Relaxed structures from a DFT study of AlCl3 adsorbed on Al-terminated θ-CuAl2(001) precovered with 21.9 Cu per nm²

They can include metastable forms and reference structures, such as a clean host or a free molecule. Learned potentials proposed many of the starting structures, and made any amorphous part.

A slab (Al65Cl3Cu56), relaxed in rev-vdW-DF2 with the first 48 atoms held:
124
Lattice="12.0884 0 0 0 12.0884 0 0 0 25" pbc="T T F"
Al 3.979 0.957 6
Al 10.023 0.957 6
Al 0.957 2.065 6
Al 7.001 2.065 6
Al 5.088 3.979 6
Al 11.132 3.979 6
Al 2.065 5.088 6
Al 8.11 5.088 6
Al 3.979 7.001 6
Al 10.023 7.001 6
Al 0.957 8.11 6
Al 7.001 8.11 6
Al 5.088 10.023 6
Al 11.132 10.023 6
Al 2.065 11.132 6
Al 8.11 11.132 6
Cu 0 0 7.218
Cu 6.044 0 7.218
Cu 3.022 3.022 7.218
Cu 9.066 3.022 7.218
Cu 0 6.044 7.218
Cu 6.044 6.044 7.218
Cu 3.022 9.066 7.218
Cu 9.066 9.066 7.218
Al 2.065 0.957 8.435
Al 8.11 0.957 8.435
Al 5.088 2.065 8.435
Al 11.132 2.065 8.435
Al 0.957 3.979 8.435
Al 7.001 3.979 8.435
Al 3.979 5.088 8.435
Al 10.023 5.088 8.435
Al 2.065 7.001 8.435
Al 8.11 7.001 8.435
Al 5.088 8.11 8.435
Al 11.132 8.11 8.435
Al 0.957 10.023 8.435
Al 7.001 10.023 8.435
Al 3.979 11.132 8.435
Al 10.023 11.132 8.435
Cu 0 0 9.653
Cu 6.044 0 9.653
Cu 3.022 3.022 9.653
Cu 9.066 3.022 9.653
Cu 0 6.044 9.653
Cu 6.044 6.044 9.653
Cu 3.022 9.066 9.653
Cu 9.066 9.066 9.653
Al 11.127 10.034 10.578
Al 5.129 10.033 10.732
Al 3.97 0.944 10.801
Al 10.021 0.926 10.815
Al 5.099 3.978 10.791
Al 8.083 5.032 10.805
Al 2.118 5.105 10.775
Al 10.089 6.981 10.805
Al 0.982 8.093 10.776
Al 2.108 11.124 10.824
Al 8.155 11.133 10.817
Al 0.967 1.996 10.907
Al 6.989 2.066 10.854
Al 11.149 3.918 10.852
Al 4.038 7.041 10.903
Al 7.14 8.045 10.884
Cu 3.001 3.026 12.102
Cu 8.998 2.978 12.115
Cu 3.076 9.092 12.14
Cu 9.275 9.053 12.13
Cu 0.073 11.888 12.143
Cu 6.074 12.085 12.081
Cu 0.096 5.911 12.164
Cu 6.072 6.035 12.157
Cu 5.436 8.529 12.618
Cu 8.502 6.635 12.68
Cu 11.812 9.318 12.698
Al 10.974 1.723 13.202
Al 7.271 10.15 13.187
Al 4.905 1.767 13.268
Cu 2.401 5.354 13.289
Al 2.05 1.007 13.439
Al 8.03 0.979 13.382
Al 0.725 3.632 13.408
Al 10.22 4.88 13.376
Al 10.027 11.05 13.415
Al 4.719 4.472 13.5
Al 1.452 7.654 13.476
Al 4.278 10.854 13.567
Al 7.415 4.33 13.695
Al 1.615 10.449 13.656
Al 10.541 7.647 13.876
Al 4.043 7.057 13.992
Al 6.724 7.307 14.341
Cu 9.243 2.925 14.599
Cu 3.019 3.064 14.603
Cu 6.037 0.032 14.71
Cu 0.071 5.995 14.726
Cu 0.015 12.021 14.752
Cu 8.596 8.756 14.954
Cu 8.704 6.153 15.137
Cu 5.992 9.495 15.099
Cu 3.116 9.065 15.198
Cu 9.898 0.666 15.341
Cu 5.626 2.936 15.294
Cu 0.474 8.911 15.336
Cu 3.839 0.898 15.391
Cu 11.562 2.594 15.397
Cu 8.137 11.111 15.35
Cu 6.105 5.353 15.628
Cu 3.707 5.106 15.748
Cu 10.503 10.193 15.677
Cu 7.603 1.545 15.807
Cu 2.096 6.887 15.805
Cu 1.562 1.592 15.906
Cu 1.28 4.255 15.886
Cu 2.027 11.233 15.931
Cu 10.513 4.717 15.95
Cu 4.825 7.447 16.247
Cu 4.42 10.838 16.246
Cu 7.981 3.978 16.335
Cu 10.55 7.548 16.265
Al 8.189 6.486 17.477
Cl 6.36 7.644 18.1
Cl 9.877 7.507 18.529
Cl 7.955 4.566 18.614

A slab (Al65Cl3Cu56), relaxed in rev-vdW-DF2 with the first 48 atoms held:
124
Lattice="12.0884 0 0 0 12.0884 0 0 0 25" pbc="T T F"
Al 3.979 0.957 6
Al 10.023 0.957 6
Al 0.957 2.065 6
Al 7.001 2.065 6
Al 5.088 3.979 6
Al 11.132 3.979 6
Al 2.065 5.088 6
Al 8.11 5.088 6
Al 3.979 7.001 6
Al 10.023 7.001 6
Al 0.957 8.11 6
Al 7.001 8.11 6
Al 5.088 10.023 6
Al 11.132 10.023 6
Al 2.065 11.132 6
Al 8.11 11.132 6
Cu 0 0 7.218
Cu 6.044 0 7.218
Cu 3.022 3.022 7.218
Cu 9.066 3.022 7.218
Cu 0 6.044 7.218
Cu 6.044 6.044 7.218
Cu 3.022 9.066 7.218
Cu 9.066 9.066 7.218
Al 2.065 0.957 8.435
Al 8.11 0.957 8.435
Al 5.088 2.065 8.435
Al 11.132 2.065 8.435
Al 0.957 3.979 8.435
Al 7.001 3.979 8.435
Al 3.979 5.088 8.435
Al 10.023 5.088 8.435
Al 2.065 7.001 8.435
Al 8.11 7.001 8.435
Al 5.088 8.11 8.435
Al 11.132 8.11 8.435
Al 0.957 10.023 8.435
Al 7.001 10.023 8.435
Al 3.979 11.132 8.435
Al 10.023 11.132 8.435
Cu 0 0 9.653
Cu 6.044 0 9.653
Cu 3.022 3.022 9.653
Cu 9.066 3.022 9.653
Cu 0 6.044 9.653
Cu 6.044 6.044 9.653
Cu 3.022 9.066 9.653
Cu 9.066 9.066 9.653
Al 2.128 5.109 10.643
Al 11.188 9.972 10.631
Al 8.114 5.064 10.713
Al 3.977 0.938 10.8
Al 10.111 1.094 10.801
Al 0.946 2.069 10.844
Al 7.008 2.088 10.787
Al 5.084 3.949 10.8
Al 10.078 7.034 10.827
Al 2.106 11.093 10.794
Al 8.101 11.166 10.758
Al 11.175 4.003 10.863
Al 4.134 7.106 10.863
Al 7.099 8.02 10.859
Al 5.103 10.018 10.87
Al 1.059 8.103 10.977
Cu 5.991 0.084 12.115
Cu 3.016 2.917 12.087
Cu 9.113 3.121 12.128
Cu 6.048 5.877 12.125
Cu 0.114 12.078 12.103
Cu 0.029 6.118 12.156
Cu 9.083 9.072 12.17
Cu 3.138 9.006 12.335
Cu 2.61 6.365 12.64
Cu 8.455 6.477 12.694
Cu 5.657 8.439 12.845
Al 9.848 11.507 12.77
Cu 11.667 9.595 12.965
Al 1.223 4.235 13.195
Al 7.612 1.57 13.382
Al 4.349 4.539 13.488
Al 7.348 10.601 13.473
Al 1.439 1.486 13.619
Al 4.449 1.483 13.554
Al 10.507 4.74 13.557
Al 1.708 10.747 13.57
Al 7.569 4.304 13.719
Al 10.518 7.524 13.731
Al 4.598 10.731 13.713
Al 10.508 1.981 13.868
Al 1.23 7.867 13.949
Al 7.804 8.138 14.44
Cu 6.203 6.272 14.533
Cu 9.648 9.844 14.53
Cu 11.579 11.842 14.521
Al 3.867 7.13 14.685
Cu 8.889 0.079 15.015
Cu 6.285 0.34 14.998
Cu 2.93 2.943 15.016
Cu 5.811 2.901 15.016
Cu 3.05 0.122 15.108
Cu 0.209 3.38 15.2
Cu 2.15 5.369 15.178
Cu 9.048 6.07 15.198
Cu 3.089 9.458 15.21
Cu 5.556 8.765 15.298
Cu 11.776 6.036 15.388
Cu 11.72 8.744 15.58
Cu 8.115 2.281 15.738
Cu 9.937 3.878 15.843
Cu 4.595 4.896 15.86
Cu 7.527 10.214 15.935
Cu 0.947 1.119 16.013
Cu 1.091 10.658 16.048
Cu 7.282 4.628 16.144
Cu 10.577 1.46 16.231
Cu 1.744 7.638 16.309
Cu 4.905 10.906 16.276
Cu 9.452 8.266 16.354
Cu 10.627 10.843 16.506
Cu 7.152 7.208 16.635
Al 4.851 8.644 17.628
Cl 2.989 7.588 18.308
Cl 4.715 10.65 18.61
Cl 6.387 7.515 18.812

A slab (Al65Cl3Cu56), relaxed in rev-vdW-DF2 with the first 48 atoms held:
124
Lattice="12.0884 0 0 0 12.0884 0 0 0 25" pbc="T T F"
Al 3.979 0.957 6
Al 10.023 0.957 6
Al 0.957 2.065 6
Al 7.001 2.065 6
Al 5.088 3.979 6
Al 11.132 3.979 6
Al 2.065 5.088 6
Al 8.11 5.088 6
Al 3.979 7.001 6
Al 10.023 7.001 6
Al 0.957 8.11 6
Al 7.001 8.11 6
Al 5.088 10.023 6
Al 11.132 10.023 6
Al 2.065 11.132 6
Al 8.11 11.132 6
Cu 0 0 7.218
Cu 6.044 0 7.218
Cu 3.022 3.022 7.218
Cu 9.066 3.022 7.218
Cu 0 6.044 7.218
Cu 6.044 6.044 7.218
Cu 3.022 9.066 7.218
Cu 9.066 9.066 7.218
Al 2.065 0.957 8.435
Al 8.11 0.957 8.435
Al 5.088 2.065 8.435
Al 11.132 2.065 8.435
Al 0.957 3.979 8.435
Al 7.001 3.979 8.435
Al 3.979 5.088 8.435
Al 10.023 5.088 8.435
Al 2.065 7.001 8.435
Al 8.11 7.001 8.435
Al 5.088 8.11 8.435
Al 11.132 8.11 8.435
Al 0.957 10.023 8.435
Al 7.001 10.023 8.435
Al 3.979 11.132 8.435
Al 10.023 11.132 8.435
Cu 0 0 9.653
Cu 6.044 0 9.653
Cu 3.022 3.022 9.653
Cu 9.066 3.022 9.653
Cu 0 6.044 9.653
Cu 6.044 6.044 9.653
Cu 3.022 9.066 9.653
Cu 9.066 9.066 9.653
Al 8.136 5.097 10.64
Al 5.101 10.005 10.605
Al 3.995 0.988 10.735
Al 2.08 5.042 10.722
Al 10.011 0.947 10.793
Al 6.986 2.086 10.808
Al 5.12 3.965 10.815
Al 11.168 3.953 10.8
Al 4.052 7.026 10.817
Al 10.139 7.072 10.842
Al 1.069 8.042 10.829
Al 11.139 10.007 10.837
Al 2.007 11.102 10.832
Al 8.145 11.095 10.848
Al 0.966 2.051 10.878
Al 7.054 8.115 10.924
Cu 12.047 0.002 12.131
Cu 3.039 2.958 12.143
Cu 9.049 3.127 12.099
Cu 0.037 5.993 12.107
Cu 6.108 12.067 12.098
Cu 6.191 6.039 12.158
Cu 3.061 9.101 12.202
Cu 9.162 8.983 12.262
Cu 8.735 6.156 12.699
Cu 2.475 6.47 12.676
Cu 11.745 8.479 12.799
Cu 5.675 9.607 12.866
Al 3.687 11.619 12.897
Al 7.873 1.278 13.274
Al 4.416 4.789 13.317
Al 10.694 1.624 13.354
Al 5.088 2.02 13.482
Al 1.276 4.314 13.474
Al 10.553 4.587 13.504
Al 1.517 1.509 13.64
Al 7.205 4.172 13.615
Al 4.57 7.547 13.697
Al 1.231 10.548 13.705
Al 7.77 10.633 13.703
Al 10.51 10.601 13.709
Al 7.314 7.783 13.795
Al 1.919 8.069 14.396
Al 10.017 7.369 14.52
Cu 5.604 11.781 14.502
Cu 0.127 6.28 14.644
Cu 3.755 9.842 14.557
Cu 3.092 3.215 14.735
Cu 9.162 2.879 14.877
Cu 11.966 0.239 15.036
Cu 9.251 0.321 15.044
Cu 11.736 2.996 15.066
Cu 3.216 5.813 15.162
Cu 11.84 8.874 15.242
Cu 2.607 11.974 15.224
Cu 5.386 3.721 15.399
Cu 5.774 6.186 15.393
Cu 6.092 9.149 15.399
Cu 6.948 1.761 15.518
Cu 8.676 9.212 15.589
Cu 10.068 5.135 15.798
Cu 4.411 1.408 15.874
Cu 7.647 4.445 16.005
Cu 1.303 4.549 16.011
Cu 8.097 6.821 15.952
Cu 7.318 11.274 16.136
Cu 1.631 1.932 16.183
Cu 3.938 7.986 16.157
Cu 10.503 10.68 16.213
Cu 1.934 9.705 16.282
Cu 1.536 7.067 16.523
Cu 4.641 10.889 16.582
Al 2.515 12.055 17.691
Cl 1.185 10.398 18.407
Cl 1.546 1.778 18.551
Cl 4.401 11.671 18.812

A slab (Al65Cl3Cu56), relaxed in rev-vdW-DF2 with the first 48 atoms held:
124
Lattice="12.0884 0 0 0 12.0884 0 0 0 25" pbc="T T F"
Al 3.979 0.957 6
Al 10.023 0.957 6
Al 0.957 2.065 6
Al 7.001 2.065 6
Al 5.088 3.979 6
Al 11.132 3.979 6
Al 2.065 5.088 6
Al 8.11 5.088 6
Al 3.979 7.001 6
Al 10.023 7.001 6
Al 0.957 8.11 6
Al 7.001 8.11 6
Al 5.088 10.023 6
Al 11.132 10.023 6
Al 2.065 11.132 6
Al 8.11 11.132 6
Cu 0 0 7.218
Cu 6.044 0 7.218
Cu 3.022 3.022 7.218
Cu 9.066 3.022 7.218
Cu 0 6.044 7.218
Cu 6.044 6.044 7.218
Cu 3.022 9.066 7.218
Cu 9.066 9.066 7.218
Al 2.065 0.957 8.435
Al 8.11 0.957 8.435
Al 5.088 2.065 8.435
Al 11.132 2.065 8.435
Al 0.957 3.979 8.435
Al 7.001 3.979 8.435
Al 3.979 5.088 8.435
Al 10.023 5.088 8.435
Al 2.065 7.001 8.435
Al 8.11 7.001 8.435
Al 5.088 8.11 8.435
Al 11.132 8.11 8.435
Al 0.957 10.023 8.435
Al 7.001 10.023 8.435
Al 3.979 11.132 8.435
Al 10.023 11.132 8.435
Cu 0 0 9.653
Cu 6.044 0 9.653
Cu 3.022 3.022 9.653
Cu 9.066 3.022 9.653
Cu 0 6.044 9.653
Cu 6.044 6.044 9.653
Cu 3.022 9.066 9.653
Cu 9.066 9.066 9.653
Al 5.091 10.008 10.61
Al 4.005 0.986 10.796
Al 10.031 0.961 10.799
Al 6.973 2.08 10.795
Al 5.094 3.964 10.847
Al 11.153 3.958 10.778
Al 2.072 5.065 10.757
Al 8.137 5.132 10.8
Al 3.997 7.001 10.822
Al 1.061 8.047 10.752
Al 7.009 8.121 10.847
Al 11.168 9.997 10.84
Al 2.053 11.131 10.81
Al 8.17 11.129 10.816
Al 0.945 2.053 10.87
Al 10.066 7.046 10.877
Cu 3.018 2.955 12.093
Cu 9.083 3.151 12.089
Cu 12.023 5.977 12.06
Cu 6.117 12.008 12.089
Cu 0 12.058 12.132
Cu 6.126 5.963 12.174
Cu 9.175 9.047 12.171
Cu 3.061 9.07 12.176
Cu 2.255 6.691 12.734
Cu 11.95 8.447 12.802
Cu 5.633 9.553 12.878
Al 3.774 11.391 12.885
Al 8.091 1.073 13.083
Al 10.882 1.696 13.313
Al 6.802 3.62 13.293
Al 1.36 4.296 13.339
Al 4.179 4.805 13.325
Cu 8.434 5.398 13.42
Al 1.722 1.308 13.482
Al 4.814 1.818 13.523
Al 7.383 7.735 13.544
Al 10.765 4.402 13.607
Al 4.457 7.511 13.617
Al 1.315 10.383 13.564
Al 7.771 10.584 13.627
Al 10.566 10.547 13.684
Al 10.078 7.177 13.895
Cu 0.227 6.263 14.476
Cu 5.65 11.707 14.493
Cu 9.04 2.864 14.604
Cu 3.727 9.67 14.739
Cu 2.956 3.134 14.825
Cu 5.934 5.961 14.811
Cu 12.035 0.116 14.908
Cu 9.419 0.365 15.037
Al 1.95 8.023 15.083
Cu 2.781 5.683 15.165
Cu 11.594 8.605 15.241
Cu 8.976 9.11 15.191
Cu 2.773 11.902 15.163
Cu 6.952 1.673 15.311
Cu 5.282 3.615 15.335
Cu 6.268 9.066 15.313
Cu 11.183 2.423 15.654
Cu 7.579 4.357 15.694
Cu 8.118 6.815 15.68
Cu 0.757 4.17 15.767
Cu 10.257 4.977 15.857
Cu 4.455 1.335 15.959
Cu 1.457 1.71 16.026
Cu 4.323 7.584 16.018
Cu 1.167 10.259 16.003
Cu 7.488 11.169 16.027
Cu 10.638 10.642 16.274
Cu 4.836 10.888 16.53
Cu 0.87 6.531 16.744
Al 10.886 8.236 17.474
Cl 9.363 6.505 17.708
Cl 10.088 9.979 18.587
Cl 0.365 7.339 18.828

A slab (Al65Cl3Cu56), relaxed in rev-vdW-DF2 with the first 48 atoms held:
124
Lattice="12.0884 0 0 0 12.0884 0 0 0 25" pbc="T T F"
Al 3.979 0.957 6
Al 10.023 0.957 6
Al 0.957 2.065 6
Al 7.001 2.065 6
Al 5.088 3.979 6
Al 11.132 3.979 6
Al 2.065 5.088 6
Al 8.11 5.088 6
Al 3.979 7.001 6
Al 10.023 7.001 6
Al 0.957 8.11 6
Al 7.001 8.11 6
Al 5.088 10.023 6
Al 11.132 10.023 6
Al 2.065 11.132 6
Al 8.11 11.132 6
Cu 0 0 7.218
Cu 6.044 0 7.218
Cu 3.022 3.022 7.218
Cu 9.066 3.022 7.218
Cu 0 6.044 7.218
Cu 6.044 6.044 7.218
Cu 3.022 9.066 7.218
Cu 9.066 9.066 7.218
Al 2.065 0.957 8.435
Al 8.11 0.957 8.435
Al 5.088 2.065 8.435
Al 11.132 2.065 8.435
Al 0.957 3.979 8.435
Al 7.001 3.979 8.435
Al 3.979 5.088 8.435
Al 10.023 5.088 8.435
Al 2.065 7.001 8.435
Al 8.11 7.001 8.435
Al 5.088 8.11 8.435
Al 11.132 8.11 8.435
Al 0.957 10.023 8.435
Al 7.001 10.023 8.435
Al 3.979 11.132 8.435
Al 10.023 11.132 8.435
Cu 0 0 9.653
Cu 6.044 0 9.653
Cu 3.022 3.022 9.653
Cu 9.066 3.022 9.653
Cu 0 6.044 9.653
Cu 6.044 6.044 9.653
Cu 3.022 9.066 9.653
Cu 9.066 9.066 9.653
Al 5.078 10.025 10.598
Al 8.144 5.102 10.749
Al 11.162 10.03 10.734
Al 10.017 0.952 10.808
Al 6.974 2.068 10.816
Al 11.164 3.976 10.776
Al 2.038 5.029 10.817
Al 4.029 6.972 10.797
Al 7.014 8.096 10.811
Al 2.119 11.149 10.838
Al 8.142 11.114 10.832
Al 4.004 0.949 10.874
Al 0.947 2.046 10.856
Al 5.069 3.933 10.867
Al 10.081 7.029 10.883
Al 1.107 8.041 10.868
Cu 2.947 2.949 12.117
Cu 9.096 3.077 12.099
Cu 9.105 9.046 12.142
Cu 6.061 11.922 12.116
Cu 12.083 12.072 12.071
Cu 6.119 5.886 12.162
Cu 0.044 6.034 12.164
Cu 3.233 9.044 12.153
Cu 11.514 8.521 12.61
Cu 2.485 6.629 12.728
Cu 5.8 9.456 12.774
Al 8.034 1.071 13.13
Cu 8.474 5.361 13.224
Al 1.206 10.183 13.216
Al 4.984 1.728 13.396
Al 10.902 1.653 13.364
Al 6.838 3.627 13.381
Al 4.174 4.799 13.43
Al 1.822 0.984 13.451
Al 10.787 4.438 13.492
Al 7.391 7.619 13.52
Al 3.878 11.076 13.458
Al 10.507 10.646 13.611
Al 1.395 4.468 13.744
Al 7.835 10.53 13.654
Al 4.576 7.591 13.797
Al 10.036 7.086 13.886
Al 0.694 7.335 14.324
Cu 3.048 2.85 14.541
Cu 5.982 11.742 14.63
Cu 9.223 2.887 14.701
Cu 5.986 5.825 14.796
Cu 2.672 8.825 14.831
Cu 11.941 0.059 14.967
Cu 9.386 0.411 15.043
Cu 11.894 3.024 15.209
Cu 2.812 6.13 15.238
Cu 8.948 8.95 15.242
Cu 5.268 3.384 15.326
Cu 6.414 9.03 15.264
Cu 0.187 9.563 15.341
Cu 2.135 11.229 15.347
Cu 7.125 1.702 15.41
Cu 4.013 0.787 15.506
Cu 9.901 5.127 15.693
Cu 8.102 6.747 15.744
Cu 7.562 4.27 15.787
Cu 0.19 5.465 15.846
Cu 4.399 10.293 15.842
Cu 1.608 1.497 15.93
Cu 10.836 7.574 16.115
Cu 7.766 11.011 16.123
Cu 4.547 7.699 16.23
Cu 10.317 10.602 16.241
Cu 2.024 3.954 16.376
Cu 1.256 7.692 16.634
Al 2.992 6.108 17.739
Cl 4.952 6.899 18.411
Cl 2.74 4.089 18.613
Cl 1.559 7.394 18.891

A slab (Al64Cu56), relaxed in rev-vdW-DF2 with the first 48 atoms held:
120
Lattice="12.0884 0 0 0 12.0884 0 0 0 25" pbc="T T F"
Al 3.979 0.957 6
Al 10.023 0.957 6
Al 0.957 2.065 6
Al 7.001 2.065 6
Al 5.088 3.979 6
Al 11.132 3.979 6
Al 2.065 5.088 6
Al 8.11 5.088 6
Al 3.979 7.001 6
Al 10.023 7.001 6
Al 0.957 8.11 6
Al 7.001 8.11 6
Al 5.088 10.023 6
Al 11.132 10.023 6
Al 2.065 11.132 6
Al 8.11 11.132 6
Cu 0 0 7.218
Cu 6.044 0 7.218
Cu 3.022 3.022 7.218
Cu 9.066 3.022 7.218
Cu 0 6.044 7.218
Cu 6.044 6.044 7.218
Cu 3.022 9.066 7.218
Cu 9.066 9.066 7.218
Al 2.065 0.957 8.435
Al 8.11 0.957 8.435
Al 5.088 2.065 8.435
Al 11.132 2.065 8.435
Al 0.957 3.979 8.435
Al 7.001 3.979 8.435
Al 3.979 5.088 8.435
Al 10.023 5.088 8.435
Al 2.065 7.001 8.435
Al 8.11 7.001 8.435
Al 5.088 8.11 8.435
Al 11.132 8.11 8.435
Al 0.957 10.023 8.435
Al 7.001 10.023 8.435
Al 3.979 11.132 8.435
Al 10.023 11.132 8.435
Cu 0 0 9.653
Cu 6.044 0 9.653
Cu 3.022 3.022 9.653
Cu 9.066 3.022 9.653
Cu 0 6.044 9.653
Cu 6.044 6.044 9.653
Cu 3.022 9.066 9.653
Cu 9.066 9.066 9.653
Al 5.1 10.008 10.611
Al 3.995 0.994 10.73
Al 2.069 5.03 10.718
Al 8.139 5.096 10.655
Al 10.004 0.945 10.807
Al 6.986 2.086 10.816
Al 5.117 3.968 10.829
Al 11.158 3.964 10.806
Al 4.05 7.015 10.801
Al 10.146 7.079 10.843
Al 2.005 11.103 10.83
Al 0.963 2.055 10.863
Al 1.061 8.041 10.856
Al 7.052 8.113 10.925
Al 11.13 10.009 10.854
Al 8.139 11.089 10.864
Cu 12.036 0.007 12.123
Cu 9.055 3.106 12.104
Cu 0.037 5.992 12.12
Cu 6.1 12.071 12.105
Cu 3.039 2.959 12.157
Cu 6.192 6.04 12.163
Cu 3.071 9.08 12.161
Cu 9.145 8.986 12.27
Cu 8.748 6.199 12.703
Cu 2.502 6.427 12.658
Cu 11.711 8.476 12.843
Cu 5.675 9.607 12.875
Al 3.675 11.641 12.885
Al 7.865 1.277 13.29
Al 4.43 4.79 13.35
Al 10.68 1.587 13.402
Al 5.081 2.024 13.499
Al 1.264 4.308 13.503
Al 10.535 4.579 13.511
Al 1.5 1.493 13.593
Al 7.228 4.19 13.624
Al 4.556 7.542 13.705
Al 1.209 10.539 13.668
Al 7.75 10.633 13.736
Al 10.489 10.603 13.728
Al 7.299 7.785 13.815
Al 1.872 8.033 14.33
Cu 3.71 9.817 14.467
Cu 5.566 11.792 14.512
Al 9.995 7.408 14.587
Cu 0.084 6.258 14.675
Cu 3.1 3.229 14.768
Cu 9.15 2.867 14.905
Cu 11.992 0.223 15.1
Cu 9.212 0.284 15.08
Cu 11.721 2.996 15.095
Cu 3.167 5.844 15.162
Cu 2.57 11.959 15.211
Cu 11.87 8.875 15.312
Cu 5.4 3.711 15.406
Cu 5.732 6.198 15.431
Cu 6.053 9.127 15.423
Cu 6.938 1.747 15.537
Cu 8.621 9.243 15.654
Cu 10.036 5.14 15.801
Cu 4.378 1.385 15.903
Cu 7.634 4.449 16.024
Cu 1.289 4.549 16.048
Cu 8.059 6.833 15.978
Cu 1.625 1.914 16.102
Cu 3.874 8.036 16.164
Cu 1.935 9.747 16.204
Cu 10.527 10.655 16.231
Cu 7.219 11.274 16.175
Cu 1.482 7.159 16.519
Cu 4.478 10.847 16.492
